Relaxed point defects in NiSi64 (R-3m)

Each is one defect in a periodic cell, named by the atoms that it adds and removes. Nearby atoms may have rearranged, and its site needn't be the most stable one. Unless it was free, the lattice is the bulk crystal's, which may come from another functional.

Cd in place of one Si atom (CdNiSi63, atomic moments summing to 0.9 μB), relaxed in r2SCAN:
65
Lattice="-7.7048 4.4484 6.3027 -7.7048 -4.4484 -6.3027 0 -8.8968 6.3027" pbc="T T T"
Ni -7.696 -4.437 -6.278
Si -7.706 -6.644 -3.514
Si -9.643 -3.326 -3.533
Si -5.773 -3.324 -3.532
Si -7.693 -4.424 -2.78
Si -7.698 -11.067 -0.408
Si -5.779 -7.783 -0.389
Si -9.625 -7.738 -0.369
Si -11.553 -4.438 -0.392
Si -7.705 -4.442 -0.418
Si -3.857 -4.434 -0.4
Si -13.448 -1.148 -0.425
Si -9.632 -1.111 -0.387
Si -5.759 -1.118 -0.388
Si -1.96 -1.134 -0.421
Si -7.708 -8.868 0.42
Si -5.784 -5.553 0.38
Si -9.624 -5.536 0.403
Si -11.55 -2.227 0.43
Si -7.696 -2.224 0.386
Si -3.843 -2.225 0.444
Si -11.55 -8.907 2.733
Si -3.874 -8.947 2.733
Si -13.457 -5.543 2.734
Si -9.624 -5.548 2.736
Si -5.803 -5.55 2.741
Si -7.697 -2.232 2.748
Si -9.633 1.115 2.735
Si -5.759 1.114 2.738
Si -7.7 -8.899 2.776
Cd -1.915 -5.512 2.757
Si -11.561 -2.224 2.786
Si -3.839 -2.183 2.802
Si -3.983 -6.781 3.542
Si -11.54 -6.677 3.509
Si -7.72 -6.668 3.548
Si -9.624 -3.349 3.528
Si -5.765 -3.327 3.549
Si -11.554 0.013 3.541
Si -7.696 0.008 3.496
Si -9.632 -10.004 3.557
Si -5.781 -10.025 3.558
Si -13.496 -3.33 3.559
Si -1.919 -3.198 3.619
Si -3.864 0.026 3.555
Si -11.548 -6.667 5.863
Si -7.7 -6.664 5.905
Si -3.861 -6.66 5.875
Si -9.626 -3.375 5.872
Si -5.777 -3.337 5.907
Si -7.69 -0.001 5.856
Si -9.627 -1.151 6.51
Si -13.425 -7.772 6.725
Si -9.631 -7.78 6.68
Si -5.778 -7.789 6.686
Si -1.969 -7.755 6.718
Si -11.562 -4.454 6.679
Si -7.696 -4.444 6.706
Si -3.839 -4.436 6.677
Si -5.773 -1.106 6.68
Si -7.707 2.177 6.735
Si -7.68 -4.488 9.069
Si -9.639 -5.566 9.834
Si -5.753 -5.588 9.827
Si -7.558 -2.317 9.875

Cd in place of one Si atom (CdNiSi63, charge +1, atomic moments summing to 0.5 μB), loosely relaxed in r2SCAN:
65
Lattice="-7.7048 4.4484 6.3027 -7.7048 -4.4484 -6.3027 0 -8.8968 6.3027" pbc="T T T"
Si -7.7 -6.648 -3.498
Si -9.642 -3.325 -3.51
Si -5.786 -3.296 -3.483
Si -7.71 -4.422 -2.725
Si -2.04 -1.053 -0.473
Si -7.694 -11.03 -0.419
Si -9.613 -7.789 -0.377
Si -5.792 -7.793 -0.393
Si -11.507 -4.524 -0.392
Si -7.691 -4.459 -0.37
Si -3.83 -4.452 -0.397
Cd -13.228 -1.125 -0.443
Si -9.577 -1.121 -0.381
Si -5.752 -1.101 -0.396
Si -7.721 -8.867 0.439
Si -9.6 -5.601 0.416
Si -5.757 -5.565 0.398
Si -7.656 -2.237 0.416
Si -3.864 -2.247 0.442
Si -11.342 -2.402 0.488
Si -11.549 -8.898 2.731
Si -3.883 -8.893 2.72
Si -13.48 -5.554 2.741
Si -1.915 -5.552 2.742
Si -9.638 1.103 2.742
Si -5.77 1.069 2.707
Si -7.714 -8.897 2.791
Si -9.636 -5.573 2.775
Si -5.778 -5.555 2.757
Si -11.539 -2.235 2.81
Si -7.698 -2.221 2.773
Si -3.838 -2.217 2.79
Si -11.576 -6.686 3.541
Si -3.843 -6.672 3.513
Si -11.56 0.01 3.546
Si -7.707 0.015 3.528
Si -9.641 -10.004 3.567
Si -5.781 -9.988 3.574
Si -7.702 -6.67 3.559
Si -9.607 -3.352 3.576
Si -13.482 -3.343 3.553
Si -5.774 -3.335 3.555
Si -1.926 -3.346 3.568
Si -3.851 0.006 3.561
Si -11.576 -6.704 5.896
Si -7.707 -6.678 5.916
Si -3.857 -6.648 5.871
Si -9.642 -3.338 5.926
Si -5.794 -3.317 5.912
Si -7.685 0.045 5.887
Ni -0.064 -8.892 6.251
Si -9.641 -7.797 6.694
Si -5.766 -7.797 6.669
Si -1.972 -7.733 6.748
Si -11.573 -4.463 6.673
Si -7.712 -4.446 6.685
Si -3.858 -4.43 6.668
Si -9.605 -1.098 6.69
Si -5.77 -1.09 6.696
Si -13.54 -7.642 6.808
Si -7.877 2.222 6.772
Si -7.735 -4.436 9.046
Si -5.8 -5.607 9.633
Si -9.673 -5.562 9.789
Si -7.693 -2.208 9.832

Cd in place of one Si atom (CdNi2Si127, charge -2), loosely relaxed in r2SCAN:
130
Lattice="-7.7048 -13.3452 0 -15.4097 0 0 0 -8.8968 -12.6054" pbc="T T T"
Si -21.143 -21.11 -12.189
Si -17.338 -21.127 -12.219
Si -13.477 -21.148 -12.224
Si -9.677 -21.104 -12.19
Si -19.263 -17.794 -12.227
Si -15.421 -17.788 -12.192
Si -11.54 -17.79 -12.224
Si -7.701 -17.785 -12.179
Si -17.335 -14.457 -12.227
Si -13.488 -14.457 -12.219
Si -9.627 -14.458 -12.214
Si -5.782 -14.455 -12.22
Si -15.405 -11.171 -12.189
Si -11.545 -11.13 -12.176
Si -7.702 -11.125 -12.213
Si -3.858 -11.131 -12.18
Si -19.262 -17.801 -9.865
Si -11.575 -17.803 -9.886
Si -17.33 -14.455 -9.865
Si -13.486 -14.455 -9.861
Si -5.778 -14.458 -9.854
Si -9.635 -7.784 -9.861
Si -5.78 -7.766 -9.886
Si -15.412 -17.793 -9.843
Si -7.715 -17.801 -9.82
Si -9.636 -14.462 -9.849
Si -15.408 -11.136 -9.831
Si -11.56 -11.119 -9.817
Si -7.703 -11.114 -9.848
Si -3.85 -11.11 -9.82
Si -13.47 -7.779 -9.831
Si -1.943 -7.776 -9.831
Si -13.489 -18.904 -9.165
Si -17.345 -18.916 -9.067
Si -19.255 -15.574 -9.081
Si -15.405 -15.557 -9.067
Si -11.565 -15.582 -9.074
Si -7.704 -15.568 -9.054
Si -9.623 -12.238 -9.056
Si -5.779 -12.235 -9.054
Si -15.41 -8.897 -9.078
Si -7.698 -8.884 -9.074
Si -21.182 -18.903 -9.046
Si -9.652 -18.902 -9.04
Si -17.334 -12.241 -9.048
Si -13.482 -12.244 -9.042
Si -11.548 -8.892 -9.04
Si -3.866 -8.881 -9.041
Si -19.25 -15.577 -6.719
Si -11.594 -15.571 -6.709
Si -7.715 -15.572 -6.688
Si -15.41 -15.482 -6.708
Si -17.333 -12.245 -6.685
Si -13.481 -12.242 -6.681
Si -9.62 -12.24 -6.691
Si -5.782 -12.223 -6.688
Si -15.405 -8.901 -6.708
Si -11.549 -8.898 -6.679
Si -7.722 -8.863 -6.708
Si -3.81 -8.925 -6.675
Cd -5.612 -5.664 -6.683
Si -13.474 -5.558 -6.684
Si -9.715 -5.604 -6.708
Si -1.882 -5.583 -6.675
Ni -15.501 -17.748 -6.605
Si -21.181 -16.676 -5.923
Si -17.359 -16.67 -5.879
Si -9.652 -16.689 -5.928
Si -13.513 -16.586 -5.874
Si -19.264 -13.355 -5.923
Si -11.542 -13.358 -5.927
Si -15.423 -13.325 -5.88
Si -7.699 -13.35 -5.896
Si -17.317 -10.039 -5.919
Si -13.481 -10.012 -5.913
Si -9.611 -10.016 -5.925
Si -5.782 -9.987 -5.929
Si -15.376 -6.676 -5.919
Si -11.585 -6.675 -5.879
Si -7.814 -6.696 -5.87
Si -3.667 -6.781 -5.809
Si -11.567 -13.353 -3.563
Si -19.258 -13.348 -3.561
Si -17.326 -10.005 -3.551
Si -9.632 -9.999 -3.562
Si -5.78 -9.997 -3.567
Si -15.409 -6.684 -3.551
Si -13.48 -3.34 -3.561
Si -5.783 -3.311 -3.552
Si -1.938 -3.342 -3.567
Si -15.408 -13.351 -3.518
Si -7.706 -13.345 -3.526
Si -13.488 -10.007 -3.547
Si -11.554 -6.673 -3.517
Si -7.732 -6.682 -3.548
Si -3.821 -6.692 -3.504
Si -9.646 -3.329 -3.532
Si -21.175 -14.466 -2.774
Si -9.645 -14.468 -2.776
Si -19.262 -11.119 -2.789
Si -11.552 -11.127 -2.784
Si -7.703 -11.104 -2.776
Si -5.787 -7.777 -2.767
Si -15.412 -4.451 -2.789
Si -7.706 -4.447 -2.779
Si -3.864 -4.447 -2.767
Si -17.341 -14.459 -2.741
Si -13.477 -14.466 -2.732
Si -15.409 -11.123 -2.746
Si -17.325 -7.792 -2.723
Si -13.483 -7.786 -2.745
Si -9.623 -7.789 -2.73
Si -11.56 -4.445 -2.742
Si -19.256 -11.116 -0.431
Si -15.405 -11.113 -0.383
Si -11.571 -11.114 -0.427
Si -7.711 -11.073 -0.418
Si -17.322 -7.793 -0.387
Si -13.489 -7.792 -0.382
Si -9.629 -7.789 -0.388
Si -5.784 -7.785 -0.402
Si -15.411 -4.456 -0.431
Si -11.562 -4.449 -0.384
Si -7.709 -4.446 -0.412
Si -3.854 -4.446 -0.402
Si -13.438 -1.139 -0.414
Si -9.635 -1.109 -0.383
Si -5.773 -1.113 -0.39
Si -1.971 -1.131 -0.418
Ni 0 -0.001 0.001

Cd in place of one Si atom (CdNi2Si127, charge -1, atomic moments summing to 0.5 μB), loosely relaxed in r2SCAN:
130
Lattice="-7.7048 -13.3452 0 -15.4097 0 0 0 -8.8968 -12.6054" pbc="T T T"
Si -21.143 -21.107 -12.201
Si -17.34 -21.125 -12.232
Si -13.477 -21.141 -12.246
Si -9.677 -21.102 -12.201
Si -19.265 -17.79 -12.239
Si -15.423 -17.783 -12.216
Si -11.541 -17.79 -12.245
Si -7.702 -17.784 -12.188
Si -17.337 -14.453 -12.238
Si -13.488 -14.454 -12.23
Si -9.632 -14.455 -12.215
Si -5.786 -14.45 -12.227
Si -15.406 -11.168 -12.199
Si -11.55 -11.124 -12.182
Si -7.704 -11.117 -12.216
Si -3.858 -11.126 -12.187
Si -19.27 -17.792 -9.878
Si -15.419 -17.786 -9.872
Si -11.566 -17.802 -9.908
Si -13.485 -14.45 -9.872
Si -9.641 -14.458 -9.851
Si -5.787 -14.451 -9.862
Si -17.338 -14.448 -9.878
Si -7.707 -11.109 -9.852
Si -9.636 -7.784 -9.874
Si -5.774 -7.772 -9.91
Si -7.717 -17.797 -9.83
Si -15.411 -11.133 -9.842
Si -11.563 -11.116 -9.824
Si -3.853 -11.108 -9.829
Si -13.472 -7.774 -9.844
Si -1.941 -7.775 -9.843
Si -13.495 -18.901 -9.214
Si -21.185 -18.899 -9.059
Si -17.349 -18.91 -9.096
Si -9.651 -18.904 -9.05
Si -19.262 -15.567 -9.096
Si -15.41 -15.553 -9.094
Si -11.57 -15.587 -9.087
Si -7.709 -15.566 -9.062
Si -17.337 -12.238 -9.058
Si -13.486 -12.24 -9.053
Si -9.628 -12.233 -9.062
Si -5.782 -12.229 -9.062
Si -15.408 -8.895 -9.09
Si -11.551 -8.887 -9.054
Si -7.694 -8.874 -9.087
Si -3.863 -8.879 -9.052
Si -19.267 -15.563 -6.735
Si -11.586 -15.605 -6.722
Si -7.72 -15.564 -6.698
Si -15.429 -15.469 -6.738
Si -17.34 -12.237 -6.698
Si -13.483 -12.244 -6.693
Si -9.628 -12.232 -6.7
Si -5.787 -12.219 -6.699
Si -15.396 -8.903 -6.722
Si -11.544 -8.889 -6.694
Si -3.804 -8.923 -6.687
Si -7.687 -8.847 -6.722
Cd -5.596 -5.654 -6.744
Si -9.729 -5.589 -6.74
Si -1.878 -5.587 -6.685
Si -13.479 -5.549 -6.698
Ni -15.487 -17.755 -6.493
Si -21.189 -16.67 -5.927
Si -17.373 -16.658 -5.884
Si -9.643 -16.7 -5.928
Si -11.555 -13.369 -5.933
Si -19.268 -13.345 -5.928
Si -15.432 -13.31 -5.881
Si -7.704 -13.342 -5.903
Si -17.31 -10.031 -5.927
Si -13.473 -10.012 -5.922
Si -9.606 -9.995 -5.933
Si -5.768 -9.985 -5.929
Si -15.373 -6.68 -5.929
Si -11.597 -6.668 -5.882
Si -7.852 -6.672 -5.851
Si -13.552 -16.55 -5.848
Si -3.669 -6.776 -5.813
Si -11.565 -13.351 -3.572
Si -19.263 -13.342 -3.568
Si -17.328 -10.003 -3.562
Si -13.486 -10.005 -3.559
Si -9.627 -9.996 -3.572
Si -5.779 -9.993 -3.57
Si -15.408 -6.679 -3.562
Si -13.485 -3.334 -3.568
Si -1.937 -3.339 -3.569
Si -15.411 -13.349 -3.522
Si -7.709 -13.341 -3.534
Si -11.551 -6.665 -3.523
Si -7.729 -6.673 -3.53
Si -3.817 -6.69 -3.507
Si -9.65 -3.322 -3.533
Si -5.787 -3.309 -3.528
Si -21.178 -14.461 -2.782
Si -9.645 -14.465 -2.782
Si -19.262 -11.115 -2.795
Si -15.409 -11.118 -2.758
Si -11.551 -11.122 -2.8
Si -7.702 -11.101 -2.784
Si -13.483 -7.783 -2.759
Si -5.78 -7.775 -2.77
Si -15.413 -4.449 -2.794
Si -7.716 -4.438 -2.768
Si -3.858 -4.448 -2.769
Si -17.347 -14.451 -2.747
Si -13.476 -14.454 -2.737
Si -17.32 -7.791 -2.734
Si -9.626 -7.789 -2.738
Si -11.566 -4.437 -2.747
Si -19.257 -11.112 -0.439
Si -15.409 -11.112 -0.397
Si -11.566 -11.113 -0.445
Si -7.711 -11.07 -0.427
Si -17.326 -7.788 -0.399
Si -13.488 -7.787 -0.398
Si -9.627 -7.783 -0.395
Si -5.786 -7.779 -0.406
Si -15.412 -4.453 -0.438
Si -11.563 -4.443 -0.389
Si -7.715 -4.44 -0.405
Si -3.857 -4.442 -0.406
Si -13.44 -1.135 -0.424
Si -9.638 -1.108 -0.39
Si -5.775 -1.112 -0.395
Si -1.972 -1.129 -0.425
Ni -7.705 -13.343 -0.007
